Relaxed structures from a DFT study of interstitial Fe at the 90° Shockley partial in Si (Fd-3m)

They can include metastable forms and reference structures, such as a clean host or a free molecule. Learned potentials proposed many of the starting structures, and made any amorphous part.

The defect in the dipole's cell (FeSi576, net moment 2 μB), relaxed in r2SCAN:
577
Lattice="18.8602 -18.9094 0.0129 21.0645 18.9094 -0.0214 0 0 15.3992" pbc="T T T"
Si 19.644 -16.15 0.02
Si 21.831 -15.349 0.021
Si 15.079 -12.997 0.011
Si 21.739 -12.992 0.014
Si 17.298 -12.199 0.017
Si 23.923 -12.164 0.012
Si 10.546 -9.855 0.017
Si 17.265 -9.835 0.013
Si 23.896 -9.824 0.008
Si 19.49 -9.05 0.011
Si 19.52 -6.69 0.011
Si 28.327 -5.951 0.019
Si 8.258 -5.882 0.011
Si 15.071 -5.895 0.005
Si 21.747 -5.901 0.007
Si 28.356 -3.613 0.022
Si 15.168 -3.529 0.004
Si 21.852 -3.542 0.007
Si 3.681 -2.757 0.021
Si 17.442 -2.755 0.004
Si 24.087 -2.753 -0.003
Si 17.738 -0.406 0.012
Si 1.087 0.396 0.029
Si 20.257 2.748 0.005
Si 7.342 2.791 0.002
Si 13.745 2.895 0.016
Si 29.315 3.436 0.047
Si 22.506 3.543 0.005
Si 15.953 3.606 0.007
Si 29.357 5.833 0.024
Si 16.015 5.941 0.009
Si 22.616 5.902 0.004
Si 18.225 6.712 0.003
Si 24.86 6.678 0.007
Si 31.602 6.656 -0.006
Si 24.892 9.045 0.004
Si 11.643 9.062 -0.011
Si 18.247 9.058 0.005
Si 13.849 9.825 0.023
Si 20.456 9.848 -0.001
Si 27.127 9.829 0.015
Si 20.423 12.203 -0.004
Si 27.102 12.205 0.003
Si 16.019 12.944 -0.012
Si 22.631 12.994 -0.004
Si 22.538 15.353 -0.006
Si 18.114 16.117 -0.008
Si 30.562 -2.893 0.134
Si 3.352 -0.398 0.082
Si 7.632 0.428 0.072
Si 13.826 12.158 0.053
Si 13.349 0.613 0.263
Si 31.066 -0.649 0.582
Si 11.136 0.617 1.255
Si 33.25 -0.683 1.538
Si 11.72 -3.423 1.806
Si 10.579 2.868 1.76
Si 16.324 -16.146 1.947
Si 18.526 -15.346 1.947
Si 18.426 -12.988 1.94
Si 25.025 -12.96 1.923
Si 13.916 -12.253 1.941
Si 20.633 -12.198 1.937
Si 13.896 -9.86 1.931
Si 20.598 -9.841 1.933
Si 27.186 -9.821 1.906
Si 16.136 -9.059 1.94
Si 29.404 -9.098 1.925
Si 9.428 -9.037 1.946
Si 22.806 -9.042 1.934
Si 29.398 -6.78 1.93
Si 16.168 -6.684 1.941
Si 22.833 -6.692 1.931
Si 9.434 -6.634 1.932
Si 18.415 -5.905 1.937
Si 25.048 -5.911 1.924
Si 11.687 -5.823 1.87
Si 25.136 -3.559 1.926
Si 18.518 -3.542 1.939
Si 33.747 -2.913 1.942
Si 20.769 -2.751 1.929
Si 14.057 -2.7 1.908
Si 21.045 -0.399 1.911
Si 27.608 -0.43 1.878
Si 23.317 0.389 1.861
Si 37.717 0.403 1.917
Fe 33.641 1.495 1.868
Si 23.615 2.739 1.918
Si 4.079 2.761 1.935
Si 16.966 2.756 1.936
Si 19.192 3.547 1.933
Si 25.907 3.489 1.917
Si 6.229 3.608 1.906
Si 12.713 3.73 1.921
Si 32.725 5.85 1.925
Si 19.296 5.902 1.929
Si 25.985 5.867 1.922
Si 12.735 6.038 1.93
Si 14.95 6.74 1.934
Si 21.521 6.697 1.928
Si 8.343 6.767 1.862
Si 28.265 9.031 1.94
Si 14.954 9.067 1.944
Si 21.555 9.057 1.927
Si 17.152 9.85 1.929
Si 23.78 9.846 1.927
Si 17.117 12.193 1.927
Si 23.755 12.211 1.925
Si 19.312 12.982 1.925
Si 25.979 13.009 1.928
Si 19.218 15.33 1.919
Si 21.4 16.143 1.918
Si 21.087 18.503 1.926
Si 31.59 -6.013 2.015
Si 4.834 -3.534 1.95
Si 27.352 -2.789 1.953
Si 7.058 -2.705 1.957
Si 14.53 -0.372 2.009
Si 4.482 0.414 2.002
Si 16.747 0.402 1.96
Si 32.623 3.478 2.031
Si 28.246 6.631 1.962
Si 31.562 -3.688 2.077
Si 6.794 -0.339 2.108
Si 30.321 2.649 2.053
Si 29.812 0.325 2.302
Si 11.235 -0.341 3.462
Si 34.336 0.355 3.737
Si 9.47 3.684 3.695
Si 26.09 -9.07 3.838
Si 12.776 -9.031 3.849
Si 26.092 -6.743 3.848
Si 12.792 -6.631 3.825
Si 24.072 -2.76 3.846
Si 10.659 -2.648 3.754
Si 24.291 -0.406 3.822
Si 36.615 -0.421 3.808
Si 1.107 0.405 3.849
Si 26.508 0.366 3.772
Si 13.686 2.783 3.827
Si 22.52 3.54 3.845
Si 22.627 5.904 3.848
Si 9.451 6.008 3.764
Si 24.873 6.683 3.845
Si 18.237 9.04 3.85
Si 24.909 9.06 3.846
Si 27.146 12.253 3.848
Si 22.621 12.985 3.848
Si 22.521 15.342 3.843
Si 18.121 16.14 3.844
Si 19.651 -16.145 3.872
Si 21.836 -15.342 3.871
Si 15.083 -12.995 3.867
Si 21.736 -12.991 3.863
Si 17.302 -12.2 3.864
Si 23.928 -12.194 3.857
Si 10.544 -9.862 3.869
Si 23.891 -9.851 3.855
Si 17.27 -9.839 3.86
Si 19.493 -9.054 3.858
Si 19.523 -6.696 3.857
Si 28.307 -6.042 3.851
Si 15.054 -5.869 3.864
Si 21.746 -5.903 3.855
Si 8.321 -5.801 3.866
Si 28.328 -3.735 3.859
Si 34.824 -3.605 3.895
Si 15.127 -3.492 3.869
Si 21.847 -3.548 3.851
Si 8.31 -3.387 3.855
Si 3.657 -2.766 3.866
Si 17.421 -2.742 3.866
Si 3.338 -0.405 3.872
Si 17.722 -0.393 3.92
Si 13.431 0.426 3.901
Si 19.994 0.397 3.87
Si 20.27 2.748 3.854
Si 26.959 2.697 3.888
Si 34.023 2.752 3.91
Si 7.297 2.893 3.857
Si 15.902 3.554 3.856
Si 36.237 3.557 3.854
Si 29.349 5.821 3.917
Si 15.993 5.906 3.858
Si 31.601 6.645 3.867
Si 18.207 6.689 3.852
Si 11.644 6.773 3.851
Si 11.639 9.093 3.857
Si 13.857 9.818 3.876
Si 20.446 9.836 3.853
Si 27.148 9.861 3.856
Si 13.841 12.142 3.906
Si 20.415 12.191 3.851
Si 16.02 12.959 3.862
Si 30.464 -2.874 4.018
Si 29.283 3.421 4
Si 7.706 0.603 4.124
Si 29.909 -0.622 4.516
Si 9.909 0.608 5.124
Si 27.695 -0.616 5.515
Si 10.447 2.852 5.627
Si 11.71 -3.434 5.739
Si 33.418 -0.416 5.714
Si 37.726 0.402 5.723
Si 8.358 6.749 5.713
Si 16.319 -16.149 5.796
Si 18.523 -15.352 5.8
Si 18.42 -12.994 5.793
Si 25.025 -12.944 5.796
Si 13.942 -12.203 5.787
Si 20.627 -12.204 5.79
Si 13.916 -9.828 5.773
Si 20.59 -9.849 5.787
Si 27.195 -9.828 5.758
Si 22.797 -9.058 5.78
Si 29.401 -9.064 5.792
Si 9.426 -9.041 5.795
Si 16.152 -9.046 5.783
Si 16.181 -6.679 5.779
Si 22.817 -6.712 5.781
Si 29.398 -6.742 5.799
Si 9.432 -6.642 5.788
Si 31.603 -6 5.84
Si 18.425 -5.904 5.781
Si 25.028 -5.943 5.774
Si 11.681 -5.831 5.764
Si 4.819 -3.551 5.782
Si 25.088 -3.608 5.775
Si 18.531 -3.546 5.779
Si 27.298 -2.897 5.764
Si 20.78 -2.751 5.778
Si 33.704 -2.783 5.79
Si 7.028 -2.708 5.772
Si 14.018 -2.694 5.818
Si 21.061 -0.401 5.789
Si 4.32 0.408 5.824
Si 16.588 0.408 5.844
Si 23.298 0.403 5.769
Si 16.953 2.75 5.784
Si 4.082 2.773 5.784
Si 23.588 2.753 5.784
Si 19.187 3.54 5.776
Si 25.857 3.528 5.789
Si 32.842 3.518 5.816
Si 6.238 3.63 5.801
Si 12.66 3.584 5.753
Si 12.704 5.929 5.761
Si 19.294 5.899 5.776
Si 25.968 5.894 5.781
Si 32.782 5.888 5.785
Si 14.916 6.696 5.783
Si 21.522 6.687 5.774
Si 28.225 6.666 5.812
Si 14.937 9.036 5.797
Si 21.555 9.047 5.775
Si 28.256 9.052 5.789
Si 17.144 9.817 5.776
Si 23.78 9.834 5.773
Si 17.121 12.159 5.773
Si 23.751 12.199 5.77
Si 19.308 12.984 5.774
Si 25.971 12.994 5.772
Si 19.221 15.34 5.772
Si 21.408 16.146 5.771
Si 21.121 18.511 5.755
Si 31.581 -3.677 5.891
Si 6.528 -0.373 5.884
Si 14.266 -0.333 5.946
Si 30.622 2.679 5.89
Si 31.229 0.375 6.159
Si 9.816 -0.373 7.309
Si 26.771 0.331 7.529
Si 10.409 -2.681 7.597
Si 24.449 -0.41 7.635
Si 34.52 0.376 7.607
Si 9.467 3.676 7.586
Si 9.443 5.999 7.64
Si 19.651 -16.147 7.725
Si 21.837 -15.346 7.723
Si 15.074 -12.995 7.717
Si 21.743 -12.989 7.715
Si 17.295 -12.2 7.718
Si 23.927 -12.16 7.712
Si 10.547 -9.858 7.721
Si 17.264 -9.835 7.713
Si 23.901 -9.818 7.708
Si 19.489 -9.05 7.711
Si 12.785 -9.05 7.7
Si 26.108 -9.038 7.684
Si 12.814 -6.665 7.676
Si 19.519 -6.69 7.711
Si 26.128 -6.698 7.698
Si 8.258 -5.88 7.712
Si 15.07 -5.894 7.706
Si 21.747 -5.901 7.707
Si 28.34 -5.932 7.719
Si 28.384 -3.587 7.725
Si 34.808 -3.631 7.687
Si 8.185 -3.508 7.7
Si 15.167 -3.529 7.704
Si 21.851 -3.542 7.706
Si 3.682 -2.757 7.722
Si 17.441 -2.755 7.704
Si 24.086 -2.753 7.697
Si 17.738 -0.406 7.712
Si 36.73 -0.408 7.667
Si 1.095 0.399 7.739
Si 19.975 0.399 7.694
Si 20.254 2.748 7.707
Si 27.019 2.693 7.668
Si 34.015 2.708 7.73
Si 7.344 2.791 7.7
Si 13.744 2.895 7.715
Si 22.502 3.544 7.709
Si 15.953 3.605 7.706
Si 36.227 3.55 7.707
Si 29.361 5.832 7.722
Si 16.015 5.941 7.708
Si 22.615 5.902 7.704
Si 11.647 6.74 7.681
Si 18.226 6.711 7.702
Si 24.859 6.679 7.708
Si 31.607 6.652 7.705
Si 24.891 9.046 7.704
Si 11.644 9.062 7.688
Si 18.248 9.057 7.704
Si 13.85 9.825 7.722
Si 20.456 9.848 7.7
Si 27.126 9.829 7.716
Si 20.423 12.203 7.699
Si 27.103 12.205 7.702
Si 16.021 12.943 7.688
Si 22.631 12.994 7.697
Si 22.538 15.353 7.696
Si 18.106 16.135 7.691
Si 30.597 -2.854 7.848
Si 3.357 -0.397 7.786
Si 7.632 0.428 7.772
Si 29.328 3.434 7.75
Si 13.827 12.158 7.754
Si 13.349 0.613 7.962
Si 31.137 -0.61 8.345
Si 11.136 0.617 8.954
Si 33.339 -0.604 9.357
Si 11.72 -3.423 9.506
Si 10.579 2.868 9.459
Si 16.325 -16.146 9.645
Si 18.528 -15.345 9.646
Si 18.425 -12.988 9.64
Si 25.027 -12.958 9.622
Si 13.898 -12.254 9.64
Si 20.633 -12.197 9.637
Si 13.893 -9.861 9.631
Si 20.599 -9.841 9.633
Si 27.188 -9.819 9.605
Si 16.133 -9.061 9.64
Si 29.406 -9.096 9.624
Si 9.429 -9.035 9.645
Si 22.807 -9.041 9.633
Si 29.401 -6.777 9.629
Si 16.167 -6.685 9.641
Si 22.834 -6.691 9.63
Si 9.434 -6.632 9.632
Si 18.413 -5.906 9.637
Si 25.049 -5.909 9.623
Si 11.687 -5.822 9.57
Si 25.139 -3.557 9.624
Si 18.517 -3.542 9.639
Si 33.748 -2.894 9.629
Si 20.768 -2.751 9.628
Si 14.057 -2.7 9.608
Si 21.045 -0.399 9.611
Si 27.606 -0.427 9.573
Si 23.317 0.39 9.56
Si 37.71 0.403 9.621
Si 23.617 2.739 9.618
Si 4.086 2.761 9.634
Si 16.964 2.756 9.636
Si 32.734 3.388 9.643
Si 19.189 3.547 9.634
Si 25.91 3.489 9.616
Si 6.235 3.609 9.605
Si 12.713 3.73 9.62
Si 32.721 5.804 9.624
Si 19.296 5.902 9.629
Si 25.987 5.867 9.621
Si 12.735 6.037 9.629
Si 14.95 6.738 9.633
Si 21.52 6.697 9.628
Si 8.345 6.768 9.561
Si 28.266 9.031 9.639
Si 14.954 9.065 9.643
Si 21.555 9.056 9.627
Si 17.153 9.848 9.628
Si 23.779 9.846 9.627
Si 17.117 12.191 9.626
Si 23.756 12.21 9.625
Si 19.309 12.989 9.623
Si 25.979 13.009 9.628
Si 19.21 15.339 9.617
Si 21.396 16.143 9.618
Si 21.083 18.502 9.629
Si 31.593 -6.012 9.716
Si 4.835 -3.535 9.65
Si 27.355 -2.786 9.651
Si 7.058 -2.705 9.657
Si 14.53 -0.372 9.709
Si 4.487 0.415 9.704
Si 16.747 0.402 9.66
Si 30.382 2.648 9.733
Si 28.248 6.631 9.66
Si 31.575 -3.688 9.78
Si 6.797 -0.338 9.808
Si 29.803 0.34 9.999
Si 11.235 -0.341 11.162
Si 34.246 0.338 11.372
Si 9.471 3.683 11.395
Si 26.09 -9.07 11.537
Si 12.776 -9.03 11.548
Si 26.092 -6.743 11.547
Si 12.792 -6.63 11.525
Si 28.307 -6.043 11.549
Si 21.846 -3.55 11.549
Si 24.071 -2.759 11.543
Si 10.659 -2.647 11.454
Si 24.293 -0.405 11.52
Si 36.563 -0.417 11.49
Si 1.107 0.403 11.547
Si 26.511 0.368 11.47
Si 33.986 2.704 11.539
Si 13.685 2.783 11.527
Si 22.52 3.54 11.544
Si 36.213 3.531 11.541
Si 22.627 5.903 11.547
Si 9.451 6.007 11.463
Si 24.874 6.683 11.544
Si 18.236 9.039 11.55
Si 24.909 9.059 11.546
Si 20.414 12.192 11.547
Si 27.146 12.253 11.548
Si 22.62 12.984 11.547
Si 22.52 15.341 11.541
Si 18.104 16.145 11.541
Si 19.66 -16.146 11.565
Si 21.842 -15.341 11.568
Si 15.067 -13.012 11.56
Si 21.737 -12.991 11.562
Si 17.29 -12.213 11.562
Si 23.929 -12.193 11.557
Si 10.546 -9.865 11.564
Si 23.891 -9.851 11.554
Si 17.263 -9.848 11.559
Si 19.488 -9.06 11.558
Si 19.521 -6.7 11.556
Si 15.054 -5.869 11.564
Si 21.744 -5.905 11.553
Si 8.321 -5.8 11.565
Si 28.328 -3.735 11.556
Si 34.812 -3.612 11.582
Si 15.127 -3.492 11.569
Si 8.311 -3.386 11.555
Si 3.656 -2.767 11.565
Si 17.421 -2.742 11.565
Si 3.339 -0.406 11.571
Si 17.723 -0.393 11.62
Si 13.431 0.426 11.6
Si 19.994 0.397 11.57
Si 20.269 2.749 11.554
Si 26.981 2.697 11.577
Si 7.298 2.893 11.557
Si 15.901 3.555 11.557
Si 29.354 5.823 11.615
Si 15.992 5.906 11.558
Si 31.605 6.641 11.554
Si 18.207 6.689 11.552
Si 11.643 6.772 11.55
Si 11.638 9.091 11.556
Si 13.856 9.814 11.574
Si 20.445 9.837 11.551
Si 27.149 9.861 11.555
Si 13.841 12.135 11.604
Si 16.018 12.955 11.56
Si 30.463 -2.875 11.713
Si 29.317 3.424 11.679
Si 7.707 0.603 11.824
Si 29.903 -0.622 12.197
Si 9.91 0.608 12.825
Si 27.695 -0.619 13.213
Si 10.447 2.852 13.328
Si 11.71 -3.433 13.439
Si 33.399 -0.429 13.401
Si 37.701 0.388 13.411
Si 8.357 6.746 13.413
Si 21.107 18.507 13.443
Si 16.326 -16.159 13.477
Si 18.526 -15.356 13.485
Si 18.417 -12.998 13.489
Si 25.024 -12.945 13.495
Si 13.942 -12.206 13.484
Si 20.625 -12.207 13.488
Si 20.588 -9.852 13.485
Si 13.915 -9.83 13.471
Si 27.193 -9.831 13.458
Si 22.795 -9.06 13.478
Si 29.399 -9.068 13.491
Si 9.427 -9.042 13.489
Si 16.151 -9.047 13.482
Si 16.181 -6.68 13.478
Si 22.815 -6.714 13.479
Si 29.394 -6.747 13.497
Si 9.433 -6.642 13.486
Si 31.6 -6.009 13.536
Si 18.425 -5.905 13.48
Si 25.025 -5.945 13.472
Si 11.681 -5.83 13.464
Si 4.819 -3.552 13.481
Si 25.083 -3.609 13.472
Si 18.531 -3.546 13.478
Si 27.292 -2.901 13.459
Si 20.781 -2.751 13.477
Si 33.697 -2.791 13.483
Si 7.028 -2.708 13.471
Si 14.018 -2.694 13.518
Si 21.063 -0.401 13.488
Si 4.321 0.408 13.522
Si 16.589 0.408 13.544
Si 23.301 0.402 13.469
Si 4.082 2.772 13.483
Si 16.953 2.75 13.483
Si 23.595 2.752 13.479
Si 19.188 3.54 13.476
Si 25.867 3.527 13.479
Si 32.841 3.519 13.488
Si 6.238 3.629 13.501
Si 12.659 3.584 13.454
Si 12.704 5.929 13.461
Si 19.294 5.899 13.476
Si 25.97 5.893 13.479
Si 32.781 5.891 13.474
Si 14.916 6.696 13.483
Si 21.522 6.688 13.473
Si 28.226 6.666 13.509
Si 14.936 9.035 13.497
Si 21.555 9.048 13.473
Si 28.257 9.051 13.488
Si 17.143 9.817 13.476
Si 23.78 9.833 13.473
Si 17.119 12.159 13.472
Si 23.75 12.198 13.469
Si 19.306 12.983 13.469
Si 25.971 12.994 13.471
Si 19.218 15.338 13.463
Si 21.405 16.144 13.467
Si 31.575 -3.688 13.584
Si 6.529 -0.373 13.583
Si 14.266 -0.333 13.646
Si 30.621 2.682 13.593
Si 31.213 0.372 13.839
Si 9.815 -0.373 15.009
Si 26.775 0.328 15.231
Si 10.408 -2.681 15.296
Si 24.452 -0.411 15.335
Si 34.549 0.36 15.253
Si 9.466 3.676 15.287
Si 9.442 5.998 15.34
Si 12.786 -9.051 15.398
Si 26.102 -9.046 15.383
Si 12.815 -6.665 15.375
Si 26.117 -6.71 15.397
Si 34.808 -3.629 15.384
Si 8.185 -3.509 15.399
Si 36.739 -0.434 15.37
Si 19.977 0.399 15.392
Si 27.013 2.691 15.364
Si 34.061 2.721 15.36
Si 36.262 3.547 15.386
Si 11.647 6.74 15.381
